Relaxed structures from a DFT study of interstitial H in amorphous Ga-Zn oxide (Ga:Zn = 2:1)

They can include metastable forms and reference structures, such as a clean host or a free molecule. Learned potentials proposed many of the starting structures, and made any amorphous part.

A periodic cell (Ga48HO96Zn24, charge +1), relaxed in r2SCAN:
169
Lattice="12.7739 0 0 0 12.7739 0 0 0 12.7739" pbc="T T T"
Ga 8.956 1.706 0.07
Ga 0.88 4.579 0.118
O 7.105 4.931 0.323
O 2.788 11.585 0.422
Ga 4.624 11.706 0.35
Ga 3.607 5.579 0.563
Ga 9.073 11.516 0.616
Ga 4.217 8.548 0.728
Zn 3.431 2.905 0.993
O 10.77 7.917 0.98
O 0.051 10.022 1.088
Ga 1.934 10.034 1.062
O 12.632 0.791 1.165
Ga 11.51 6.266 1.232
Zn 1.666 0.132 1.347
Ga 7.089 9.024 1.256
O 9.711 0.335 1.404
O 7.859 2.43 1.464
O 2.206 4.62 1.488
O 7.704 10.739 1.544
Ga 6.489 3.799 1.696
Zn 8.376 5.898 1.704
O 2.969 1.355 1.799
O 12.628 3.896 1.779
O 10.122 5.118 1.805
O 5.323 12.371 1.89
O 8.219 7.786 2.085
O 5.58 8.415 2.11
O 3.029 8.954 2.269
Ga 11.298 0.697 2.366
O 5.058 2.989 2.425
O 4.278 5.915 2.399
Ga 9.832 8.458 2.53
O 10.369 10.185 2.483
O 12.681 6.502 2.599
O 1.319 11.43 2.726
Ga 11.098 3.873 2.801
Ga 12.291 10.618 2.821
Ga 8.611 1.61 2.948
O 7.061 5.115 2.942
Zn 4.456 1.1 2.966
O 10.404 2.182 3.085
Ga 1.044 4.692 3.081
Zn 3.025 7.209 3.248
Ga 6.512 11.843 3.164
Zn 6.009 6.9 3.39
Zn 4.05 4.322 3.563
O 11.486 12.167 3.602
O 8.136 12.727 3.602
Zn 4.55 9.486 3.66
O 2.279 3.516 3.927
Zn 9.611 11.418 3.857
O 10.286 7.421 4.028
Ga 12.178 7.383 4.126
O 12.683 9.229 4.065
O 6.235 10.328 4.087
O 1.783 6.112 4.171
O 12.026 4.327 4.335
Ga 2.114 11.906 4.286
O 5.55 0.349 4.433
O 8.018 2.532 4.558
O 4.457 7.62 4.638
O 2.788 0.768 4.769
Zn 7.159 4.434 4.755
O 7.319 7.542 4.847
O 3.427 10.702 4.772
H 8.874 2.646 5.064
O 5.254 4.373 5.149
Ga 1.978 2.405 5.31
Ga 8.956 6.919 5.318
Zn 7.38 9.44 5.279
O 9.106 10.366 5.362
Zn 7.095 0.868 5.455
O 0.779 11.606 5.565
O 8.736 5.096 5.678
O 0.235 1.851 5.787
Ga 0.253 9.817 5.793
Ga 1.266 5.946 5.904
O 12.573 7.1 5.909
Zn 4.302 0.385 6.046
Ga 11.98 3.511 6.009
O 10.161 2.652 6.243
Ga 4.302 7.221 6.388
Ga 12.718 0.179 6.491
Ga 4.931 3.272 6.544
O 0.965 4.266 6.496
Ga 3.29 10.326 6.549
O 8.269 0.071 6.723
O 3.206 2.672 6.718
O 1.749 9.311 6.711
Ga 10.185 10.861 6.75
O 10.929 12.574 6.659
O 5.749 1.585 6.879
O 9.481 7.751 6.885
O 11.605 9.739 6.875
O 2.625 6.624 6.98
Ga 9.67 1.131 7.221
Ga 9.355 4.233 7.223
O 4.195 8.912 7.283
O 11.207 4.622 7.436
Zn 11.399 7.792 7.434
O 6.902 9.677 7.412
O 3.445 11.945 7.4
O 5.636 6.866 7.715
O 5.965 3.905 7.915
Zn 2.175 3.672 8.04
Ga 8.484 8.791 8.001
Zn 7.534 11.591 8.034
Ga 1.937 8.052 8.076
O 8.451 2.631 8.243
O 9.237 10.467 8.342
O 0.499 12.691 8.26
Ga 5.668 8.649 8.402
O 8.4 5.318 8.497
Ga 6.575 2.068 8.556
Ga 6.543 5.491 8.554
O 0.194 8.171 8.694
O 0.588 2.896 8.829
Ga 2.224 12.12 8.827
O 10.309 0.974 9.046
Ga 12.181 4.252 8.988
O 6.958 0.272 9.196
O 10.655 7.183 9.357
O 7.773 7.873 9.423
Ga 11.854 0.024 9.527
O 3.168 4.507 9.482
O 2.02 10.434 9.54
O 2.727 7.55 9.649
Ga 9.524 2.472 9.792
O 0.387 5.649 9.768
Ga 9.044 6.526 9.778
Zn 0.155 9.919 9.773
O 11.434 11.077 9.843
O 2.697 0.757 9.888
O 5.11 9.181 10.037
O 5.577 2.393 10.1
O 10.777 3.755 10.064
Ga 12.268 7.209 10.211
Ga 2.242 5.877 10.252
Zn 1.285 1.986 10.352
Zn 9.646 10.641 10.392
Zn 4.421 0.969 10.477
O 6.311 5.291 10.451
Zn 4.614 3.976 10.638
O 7.623 10.732 10.632
Zn 3.135 9.203 10.662
Ga 7.041 12.482 10.937
O 12.558 0.8 10.989
O 8.318 2.674 11.219
O 12.4 8.654 11.307
Ga 6.429 9.486 11.256
Ga 7.655 4.377 11.408
O 9.062 5.58 11.362
O 5.348 12.577 11.652
Zn 10.628 4.444 11.894
O 0.886 2.953 12.039
O 8.419 0.081 12.091
O 2.124 5.743 12.05
Zn 6.302 6.574 12.084
O 7.255 8.234 12.305
O 10.102 10.429 12.32
O 12.095 5.605 12.399
Ga 12.259 1.824 12.476
O 2.672 8.974 12.487
O 4.401 4.027 12.576
O 4.542 6.984 12.572
O 10.589 2.596 12.672
Ga 11.514 9.308 12.76
O 5.322 9.994 12.757

A periodic cell (Ga48HO96Zn24, charge +1), relaxed in HSE06:
169
Lattice="12.7739 0 0 0 12.7739 0 0 0 12.7739" pbc="T T T"
Ga 11.523 9.305 0
Ga 8.956 1.706 0.064
Ga 0.878 4.57 0.128
O 7.109 4.922 0.312
O 2.801 11.572 0.446
Ga 4.632 11.702 0.355
Ga 3.606 5.57 0.56
Ga 9.067 11.519 0.596
Ga 4.226 8.545 0.729
Zn 3.414 2.914 1.003
O 10.792 7.908 0.986
O 0.065 10.016 1.096
Ga 1.944 10.021 1.06
O 12.632 0.789 1.162
Ga 7.101 9.01 1.247
Ga 11.52 6.254 1.253
Zn 1.669 0.124 1.363
O 9.709 0.329 1.394
O 7.862 2.423 1.46
O 2.208 4.61 1.49
O 7.726 10.715 1.526
Ga 6.495 3.795 1.684
Zn 8.383 5.883 1.704
O 2.99 1.337 1.782
O 12.636 3.898 1.799
O 10.133 5.115 1.833
O 5.36 12.374 1.874
O 8.235 7.775 2.063
O 5.59 8.412 2.102
O 3.039 8.95 2.266
Ga 11.295 0.686 2.352
O 5.064 2.994 2.407
O 4.272 5.909 2.395
Ga 9.84 8.444 2.523
O 10.391 10.16 2.499
O 12.679 6.501 2.619
O 1.318 11.433 2.744
Ga 11.107 3.864 2.813
Ga 12.301 10.61 2.828
Zn 4.49 1.105 2.931
Ga 8.62 1.599 2.936
O 7.061 5.105 2.929
O 10.409 2.173 3.065
Ga 1.052 4.682 3.09
Zn 3.029 7.2 3.248
Ga 6.506 11.851 3.181
Zn 6.008 6.903 3.385
Zn 4.059 4.316 3.563
O 11.482 12.161 3.585
O 8.136 12.724 3.586
Zn 4.541 9.484 3.668
Zn 9.611 11.406 3.842
O 2.281 3.507 3.934
O 10.285 7.423 4.031
Ga 12.171 7.393 4.131
O 12.696 9.229 4.077
O 6.225 10.33 4.082
O 1.79 6.097 4.172
O 12.027 4.31 4.346
Ga 2.108 11.908 4.302
O 5.551 0.351 4.431
O 8.038 2.522 4.548
O 4.454 7.618 4.644
Zn 7.173 4.42 4.738
O 2.775 0.765 4.795
O 7.328 7.548 4.832
O 3.417 10.705 4.79
H 8.886 2.636 5.058
O 5.271 4.345 5.139
Ga 1.979 2.405 5.32
Ga 8.953 6.919 5.315
Zn 7.377 9.445 5.272
O 9.095 10.386 5.367
Zn 7.095 0.884 5.452
O 0.769 11.612 5.574
O 8.735 5.101 5.678
O 0.239 1.858 5.811
Ga 0.257 9.825 5.799
Ga 1.263 5.946 5.897
O 12.574 7.098 5.905
Zn 4.296 0.389 6.048
Ga 11.983 3.512 6.019
O 10.156 2.654 6.248
Ga 4.292 7.24 6.394
Ga 12.714 0.184 6.5
Ga 4.933 3.274 6.545
O 0.96 4.279 6.506
Ga 3.287 10.333 6.565
O 8.265 0.09 6.727
O 3.207 2.695 6.717
O 1.745 9.328 6.734
Ga 10.18 10.866 6.747
O 10.927 12.576 6.666
O 5.745 1.589 6.878
O 9.47 7.76 6.875
O 11.594 9.742 6.852
O 2.613 6.646 6.969
Ga 9.671 1.135 7.222
Ga 9.354 4.232 7.217
O 4.207 8.924 7.279
O 11.204 4.607 7.442
Zn 11.388 7.805 7.418
O 6.903 9.676 7.413
O 3.44 11.948 7.414
O 5.627 6.868 7.712
O 5.962 3.908 7.912
Zn 2.179 3.688 8.045
Ga 8.482 8.795 7.996
Zn 7.539 11.597 8.028
Ga 1.913 8.048 8.074
O 8.445 2.638 8.247
O 9.235 10.466 8.337
O 0.495 12.703 8.265
Ga 5.674 8.647 8.4
O 8.396 5.321 8.484
Ga 6.54 5.492 8.545
Ga 6.573 2.067 8.554
O 0.177 8.189 8.686
Ga 2.218 12.13 8.835
O 0.6 2.922 8.85
O 10.31 0.987 9.041
Ga 12.181 4.26 8.994
O 6.949 0.269 9.2
O 10.638 7.199 9.351
O 7.768 7.867 9.404
Ga 11.847 0.033 9.525
O 3.16 4.536 9.488
O 2.695 7.557 9.648
O 2.012 10.457 9.562
Ga 9.521 2.48 9.786
O 0.367 5.67 9.775
Ga 9.035 6.525 9.765
Zn 0.154 9.933 9.792
O 11.429 11.09 9.838
O 2.696 0.757 9.899
O 5.117 9.175 10.033
O 5.56 2.392 10.081
O 10.777 3.754 10.059
Ga 12.251 7.234 10.188
Ga 2.223 5.887 10.266
Zn 1.278 1.982 10.361
O 6.319 5.287 10.44
Zn 9.651 10.634 10.398
Zn 4.427 0.955 10.477
Zn 4.611 3.98 10.629
O 7.624 10.729 10.646
Zn 3.134 9.207 10.657
Ga 7.04 12.476 10.936
O 12.546 0.806 10.986
O 8.323 2.679 11.214
O 9.062 5.575 11.343
O 12.385 8.655 11.306
Ga 6.422 9.49 11.26
Ga 7.658 4.379 11.399
O 5.352 12.568 11.654
Zn 10.632 4.441 11.886
O 8.417 0.086 12.084
O 0.883 2.945 12.055
O 2.115 5.737 12.06
Zn 6.289 6.566 12.074
O 7.238 8.228 12.296
O 10.119 10.431 12.328
O 12.094 5.581 12.429
Ga 12.256 1.818 12.476
O 2.684 8.973 12.487
O 4.39 4.026 12.568
O 4.537 6.977 12.582
O 10.586 2.586 12.662
O 5.32 9.994 12.756

A periodic cell (Ga48HO96Zn24, charge -1), relaxed in r2SCAN:
169
Lattice="12.7739 0 0 0 12.7739 0 0 0 12.7739" pbc="T T T"
Ga 8.976 1.644 0.114
Ga 0.897 4.528 0.102
O 7.104 4.891 0.358
O 2.807 11.583 0.415
Ga 4.652 11.709 0.385
Ga 9.097 11.466 0.507
Ga 3.616 5.542 0.555
Ga 4.225 8.522 0.718
Zn 3.492 2.87 0.991
O 10.803 7.848 0.986
Ga 1.959 10.029 1.038
O 0.079 9.998 1.056
O 9.83 0.243 1.247
O 12.666 0.827 1.196
Ga 7.11 8.988 1.204
Zn 1.681 0.133 1.349
Ga 11.531 6.189 1.256
O 7.896 2.407 1.486
O 2.213 4.553 1.468
O 7.768 10.667 1.457
Zn 8.384 5.855 1.695
O 3.025 1.316 1.79
Ga 6.545 3.763 1.769
O 12.623 3.886 1.805
O 10.134 5.091 1.879
O 8.234 7.745 2.038
O 5.317 12.326 1.959
O 5.604 8.39 2.088
Ga 11.268 0.668 2.336
O 3.045 8.952 2.25
O 5.061 2.985 2.434
O 4.27 5.892 2.367
Ga 9.832 8.424 2.509
O 10.423 10.126 2.465
O 12.724 6.499 2.589
O 1.342 11.433 2.722
Ga 12.309 10.612 2.787
Ga 11.105 3.824 2.854
Zn 4.464 1.103 3.031
O 7.068 5.133 2.975
Ga 8.531 1.733 3.123
O 10.379 2.141 3.081
Ga 1.083 4.638 3.068
Zn 3.037 7.197 3.207
Ga 6.493 11.892 3.295
Zn 6.052 6.905 3.406
O 8.167 12.725 3.485
Zn 4.089 4.333 3.593
O 11.49 12.141 3.568
Zn 4.57 9.48 3.66
Zn 9.582 11.398 3.748
O 2.32 3.47 3.911
O 10.298 7.432 4.037
O 12.752 9.237 4.034
O 1.845 6.049 4.14
Ga 12.187 7.412 4.073
O 6.25 10.308 4.107
Ga 2.145 11.923 4.284
O 12.06 4.294 4.365
O 5.537 0.327 4.518
O 7.713 2.562 4.494
O 4.444 7.616 4.592
O 2.826 0.778 4.79
Zn 7.208 4.394 4.798
O 7.346 7.565 4.846
O 3.38 10.647 4.781
O 5.242 4.475 5.194
Ga 2.016 2.427 5.345
O 9.102 10.363 5.274
Ga 8.962 6.933 5.351
Zn 7.364 9.452 5.383
Zn 7.064 1.059 5.511
O 0.799 11.651 5.555
O 8.762 5.128 5.748
Ga 0.286 9.875 5.749
O 0.285 1.849 5.804
Ga 1.263 5.917 5.849
O 12.605 7.103 5.836
Zn 4.292 0.457 6.145
Ga 12.028 3.513 6.062
Ga 4.258 7.221 6.346
Ga 12.705 0.194 6.503
O 10.32 2.705 6.456
O 1.029 4.242 6.474
Ga 4.985 3.403 6.627
Ga 3.297 10.31 6.575
O 10.915 12.608 6.599
O 8.246 0.122 6.681
O 3.265 2.707 6.737
Ga 10.14 10.903 6.667
O 1.7 9.352 6.797
O 11.595 9.798 6.766
O 5.723 1.664 6.939
O 2.555 6.663 6.944
O 9.505 7.734 6.934
Ga 9.659 1.149 7.218
Zn 11.393 7.878 7.238
O 4.263 8.921 7.217
Ga 9.453 4.284 7.271
O 3.408 11.941 7.419
O 11.31 4.766 7.469
O 6.971 9.608 7.452
O 5.502 6.761 7.633
O 6.099 4 7.959
Zn 7.548 11.605 8.001
Zn 2.213 3.687 8.062
Ga 1.773 7.992 8.061
Ga 8.57 8.769 8.189
O 9.22 10.586 8.245
O 8.463 2.611 8.276
O 0.456 12.669 8.275
Ga 5.717 8.522 8.386
Ga 6.606 2.106 8.584
O 8.586 5.331 8.627
Ga 6.69 5.653 8.588
O 12.748 8.036 8.654
O 0.631 2.867 8.804
Ga 2.17 12.078 8.838
Ga 12.219 4.219 9.003
O 10.277 0.902 9.059
O 6.907 0.249 9.18
O 7.346 7.534 9.206
O 3.226 4.549 9.459
O 2.588 7.575 9.632
O 1.953 10.399 9.555
Ga 11.792 12.707 9.551
O 9.745 8.356 9.655
Ga 9.533 2.418 9.808
O 0.471 5.59 9.755
Zn 0.122 9.812 9.808
O 2.686 0.693 9.911
H 10.866 6.228 9.93
Ga 9.059 6.667 9.913
O 11.442 10.985 9.856
O 5.05 9.16 9.988
O 5.541 2.367 10.08
O 10.842 3.647 10.08
Ga 12.173 7.058 10.223
Zn 1.252 1.914 10.333
Ga 2.269 5.874 10.263
Zn 9.697 10.249 10.342
Zn 4.434 0.909 10.456
O 6.337 5.236 10.484
Zn 4.665 3.987 10.609
Zn 3.13 9.195 10.633
O 7.596 10.643 10.607
Ga 7.056 12.405 10.896
O 12.525 0.75 10.991
O 8.345 2.658 11.243
Ga 6.341 9.47 11.235
O 12.405 8.511 11.296
Ga 7.683 4.355 11.44
O 9.061 5.601 11.443
O 5.367 12.543 11.66
Zn 10.627 4.41 11.87
O 0.872 2.911 12.014
O 8.393 0.056 12.062
O 2.129 5.725 12.058
Zn 6.289 6.523 12.063
O 7.215 8.199 12.241
O 10.142 10.332 12.292
O 12.108 5.539 12.415
Ga 12.241 1.789 12.472
O 4.389 4.003 12.544
O 2.678 8.958 12.466
O 4.531 6.961 12.551
O 10.592 2.587 12.694
Ga 11.54 9.229 12.751
O 5.3 9.981 12.759

A periodic cell (Ga48HO96Zn24, charge -1), relaxed in HSE06:
169
Lattice="12.7739 0 0 0 12.7739 0 0 0 12.7739" pbc="T T T"
Ga 8.976 1.643 0.108
Ga 0.894 4.522 0.108
O 7.108 4.882 0.35
O 2.816 11.568 0.437
Ga 4.656 11.703 0.391
Ga 9.097 11.467 0.487
Ga 3.613 5.534 0.551
Ga 4.236 8.519 0.72
Zn 3.477 2.88 1.002
O 10.82 7.842 0.989
Ga 1.969 10.013 1.032
O 0.094 9.992 1.065
O 9.829 0.24 1.236
O 12.665 0.827 1.192
Ga 7.121 8.973 1.196
Ga 11.538 6.181 1.271
Zn 1.683 0.125 1.364
O 7.792 10.642 1.433
O 7.898 2.4 1.48
O 2.212 4.543 1.467
Zn 8.391 5.842 1.695
O 3.042 1.3 1.772
Ga 6.552 3.759 1.759
O 12.627 3.893 1.822
O 10.143 5.092 1.902
O 8.25 7.735 2.019
O 5.343 12.322 1.951
O 5.615 8.387 2.082
O 3.055 8.947 2.245
Ga 11.265 0.662 2.322
O 5.069 2.987 2.419
O 4.26 5.885 2.361
Ga 9.841 8.415 2.5
O 10.442 10.107 2.476
O 12.72 6.505 2.602
O 1.338 11.442 2.742
Ga 12.319 10.609 2.793
Ga 11.111 3.818 2.865
Zn 4.491 1.104 2.999
O 7.067 5.126 2.963
Ga 8.538 1.719 3.11
O 10.38 2.136 3.062
Ga 1.091 4.628 3.074
Zn 3.043 7.187 3.209
Ga 6.487 11.898 3.311
Zn 6.057 6.912 3.405
O 8.165 12.716 3.468
Zn 4.101 4.327 3.592
O 11.486 12.137 3.551
Zn 4.56 9.479 3.671
Zn 9.585 11.388 3.736
O 2.324 3.466 3.919
O 10.301 7.438 4.037
O 12.761 9.24 4.045
O 1.843 6.039 4.138
Ga 12.185 7.423 4.076
O 6.238 10.314 4.11
Ga 2.136 11.928 4.302
O 12.059 4.278 4.374
O 5.536 0.333 4.515
O 7.733 2.549 4.482
O 4.442 7.614 4.598
O 2.814 0.778 4.811
Zn 7.225 4.379 4.78
O 7.359 7.572 4.833
O 3.368 10.652 4.798
O 5.262 4.447 5.185
Ga 8.965 6.934 5.345
O 9.095 10.384 5.279
Ga 2.017 2.429 5.354
Zn 7.366 9.457 5.376
Zn 7.062 1.069 5.511
O 0.789 11.658 5.567
O 8.767 5.132 5.742
O 0.29 1.856 5.827
Ga 1.26 5.918 5.843
O 12.607 7.103 5.831
Ga 0.289 9.883 5.755
Zn 4.287 0.459 6.145
Ga 12.031 3.515 6.072
Ga 4.249 7.241 6.353
Ga 12.7 0.201 6.515
O 10.321 2.712 6.478
O 1.027 4.252 6.479
Ga 4.988 3.402 6.626
Ga 3.29 10.315 6.589
O 10.913 12.613 6.611
O 8.244 0.137 6.691
O 3.265 2.729 6.737
O 11.587 9.801 6.748
Ga 10.137 10.909 6.668
O 1.695 9.364 6.815
O 5.719 1.666 6.939
O 2.545 6.683 6.932
O 9.5 7.738 6.925
Ga 9.657 1.155 7.226
Zn 11.39 7.887 7.222
O 4.27 8.933 7.214
Ga 9.461 4.298 7.264
O 3.402 11.942 7.431
O 11.315 4.767 7.47
O 6.972 9.602 7.455
O 5.495 6.767 7.629
O 6.09 4.001 7.959
Zn 7.554 11.61 8.004
Zn 2.216 3.701 8.066
Ga 1.755 7.989 8.06
Ga 8.569 8.767 8.18
O 9.216 10.579 8.239
O 8.45 2.607 8.285
O 0.453 12.68 8.283
Ga 5.72 8.522 8.383
Ga 6.601 2.099 8.584
O 8.58 5.333 8.609
Ga 6.683 5.65 8.579
O 12.737 8.048 8.65
O 0.637 2.893 8.822
Ga 2.165 12.088 8.846
Ga 12.218 4.235 9.008
O 10.277 0.914 9.061
O 6.891 0.241 9.188
O 7.344 7.525 9.191
O 3.217 4.572 9.467
O 2.569 7.58 9.628
O 9.734 8.344 9.647
O 1.949 10.418 9.573
Ga 11.785 12.714 9.552
Ga 9.528 2.426 9.804
O 0.46 5.612 9.758
Zn 0.123 9.826 9.823
O 11.439 10.995 9.849
O 2.686 0.694 9.919
H 10.863 6.221 9.94
Ga 9.035 6.664 9.902
O 5.059 9.153 9.986
O 5.527 2.364 10.066
O 10.835 3.654 10.066
Ga 12.157 7.08 10.208
Zn 1.246 1.913 10.337
Ga 2.255 5.884 10.273
Zn 9.707 10.232 10.345
Zn 4.44 0.897 10.458
O 6.343 5.231 10.477
Zn 4.662 3.988 10.601
Zn 3.131 9.196 10.625
O 7.595 10.642 10.62
Ga 7.053 12.399 10.9
O 12.518 0.753 10.989
O 8.348 2.662 11.24
Ga 6.338 9.472 11.239
O 12.396 8.517 11.295
Ga 7.682 4.353 11.433
O 9.055 5.597 11.424
O 5.368 12.535 11.666
Zn 10.632 4.413 11.854
O 0.866 2.908 12.024
O 8.391 0.06 12.057
O 2.122 5.721 12.065
Zn 6.275 6.513 12.057
O 7.199 8.191 12.234
O 10.163 10.336 12.295
O 12.105 5.522 12.438
Ga 12.239 1.785 12.471
O 4.378 4.002 12.536
O 2.693 8.956 12.464
O 4.527 6.955 12.561
O 10.59 2.579 12.675
Ga 11.55 9.227 12.763
O 5.3 9.979 12.758

A periodic cell (Ga48HO96Zn24, charge +1), relaxed in r2SCAN:
169
Lattice="12.7739 0 0 0 12.7739 0 0 0 12.7739" pbc="T T T"
Ga 8.909 1.682 0.15
Ga 0.903 4.578 0.076
O 7.173 4.995 0.311
O 4.645 3.953 0.432
O 2.785 11.594 0.438
Ga 9.122 11.483 0.548
Ga 4.627 11.766 0.455
Ga 3.68 5.577 0.639
Ga 4.222 8.563 0.744
O 10.867 7.9 0.99
Ga 1.933 10.047 1.046
O 0.054 10.046 1.066
O 9.788 0.284 1.286
O 12.654 0.877 1.294
Ga 11.541 6.22 1.285
Ga 7.12 9.033 1.254
Zn 1.681 0.159 1.391
Zn 3.137 3.019 1.353
O 7.723 2.45 1.462
O 2.136 4.697 1.517
O 7.752 10.726 1.465
Ga 6.166 3.859 1.555
O 3.164 1.257 1.658
Zn 8.327 5.841 1.745
O 12.563 3.923 1.768
O 10.111 5.152 1.895
O 5.294 12.355 2.043
O 8.236 7.767 2.067
O 5.594 8.459 2.116
O 3.029 9.008 2.282
Ga 11.212 0.703 2.391
O 4.19 6.015 2.46
Ga 9.842 8.475 2.459
O 10.359 10.206 2.463
O 12.727 6.48 2.67
O 1.295 11.451 2.735
Ga 11.055 3.831 2.812
Ga 12.263 10.653 2.793
O 6.883 5.161 2.883
O 5.133 3.088 3.028
Zn 4.444 1.15 3.103
Ga 8.418 1.847 3.094
O 10.28 2.191 3.069
Ga 0.922 4.71 3.116
Zn 2.971 7.342 3.308
Ga 6.494 11.954 3.347
Zn 5.994 6.937 3.372
O 8.146 0.065 3.586
O 11.451 12.176 3.624
Zn 3.758 4.551 3.685
Zn 4.601 9.526 3.669
O 2.162 3.399 3.792
Zn 9.56 11.46 3.83
O 10.29 7.445 3.982
O 12.661 9.251 4.033
Ga 12.152 7.431 4.13
O 6.295 10.342 4.104
O 1.953 5.978 4.203
Zn 6.397 3.973 4.33
O 12.027 4.261 4.342
Ga 2.128 11.908 4.278
O 5.589 0.387 4.604
O 7.806 2.728 4.605
O 2.837 0.781 4.68
O 4.484 7.672 4.668
O 3.467 10.737 4.755
O 7.332 7.502 4.862
H 8.748 4.333 5.008
Ga 8.988 6.916 5.245
Ga 1.981 2.372 5.264
Zn 7.405 9.403 5.269
O 9.097 10.384 5.354
Zn 7.159 1.075 5.538
O 4.89 4.835 5.468
O 9.002 5.035 5.644
O 0.795 11.627 5.572
O 0.277 1.803 5.814
Ga 0.246 9.844 5.756
Ga 1.319 5.935 5.92
O 12.604 7.037 5.864
Ga 12.052 3.474 6.041
Zn 4.298 0.499 6.124
Ga 4.471 6.685 6.195
O 1.05 4.206 6.426
Ga 12.719 0.154 6.546
O 10.334 2.601 6.452
Ga 3.248 10.351 6.519
O 1.738 9.269 6.568
O 3.254 2.601 6.671
O 10.934 12.508 6.725
O 8.239 0.091 6.781
Ga 4.89 3.461 6.763
O 9.504 7.677 6.842
O 11.61 9.681 6.847
Ga 10.184 10.792 6.76
O 5.793 1.807 6.939
O 2.735 6.539 6.946
Ga 9.694 1.069 7.295
Ga 9.518 4.13 7.273
O 11.339 4.686 7.444
Zn 11.476 7.752 7.404
O 6.863 9.621 7.416
O 3.41 11.999 7.364
O 3.954 8.966 7.466
O 5.675 6.938 7.629
Ga 8.431 8.667 7.95
Zn 2.125 3.54 7.992
Ga 2.201 8.078 7.988
Zn 7.53 11.505 8.015
O 5.892 4.189 8.09
O 8.468 2.55 8.313
Ga 5.507 8.69 8.333
O 9.211 10.332 8.33
O 0.518 12.684 8.31
O 8.569 5.221 8.447
Ga 6.68 1.926 8.599
Ga 6.778 5.773 8.572
O 0.378 8.146 8.612
O 0.575 2.831 8.855
Ga 2.268 12.144 8.852
Ga 12.222 4.231 9.019
O 10.308 0.901 9.137
O 6.892 0.143 9.196
O 10.784 7.218 9.302
O 7.799 7.552 9.286
O 3.142 4.426 9.372
O 2.071 10.458 9.555
Ga 11.873 12.75 9.589
Ga 9.255 6.411 9.731
O 2.791 7.491 9.662
Zn 0.213 9.903 9.67
O 0.447 5.601 9.821
O 11.452 11.012 9.773
O 2.743 0.804 9.89
Ga 9.547 2.414 9.876
Zn 4.895 4.081 9.92
O 5.119 9.127 10.049
O 5.644 2.352 10.075
O 10.793 3.732 10.054
Ga 12.428 7.241 10.119
Ga 2.321 5.82 10.217
Zn 1.282 1.949 10.411
O 6.408 5.338 10.448
Zn 9.662 10.57 10.353
Zn 4.432 1.004 10.593
O 7.621 10.685 10.626
Zn 3.133 9.168 10.674
Ga 7.037 12.43 10.963
O 12.571 0.742 11.066
O 8.321 2.678 11.258
O 9.181 5.565 11.347
O 12.498 8.648 11.262
Ga 6.374 9.518 11.297
Ga 7.733 4.406 11.437
O 5.378 12.62 11.749
Zn 10.703 4.407 11.911
O 8.44 0.077 12.044
O 2.324 5.509 11.997
O 0.868 2.917 12.082
Zn 6.337 6.589 12.088
O 7.248 8.262 12.294
O 10.142 10.361 12.26
O 12.147 5.61 12.431
Ga 12.234 1.79 12.54
O 2.66 8.937 12.502
O 4.573 6.98 12.613
O 10.567 2.585 12.682
Ga 11.576 9.274 12.706
O 5.273 10.037 12.77
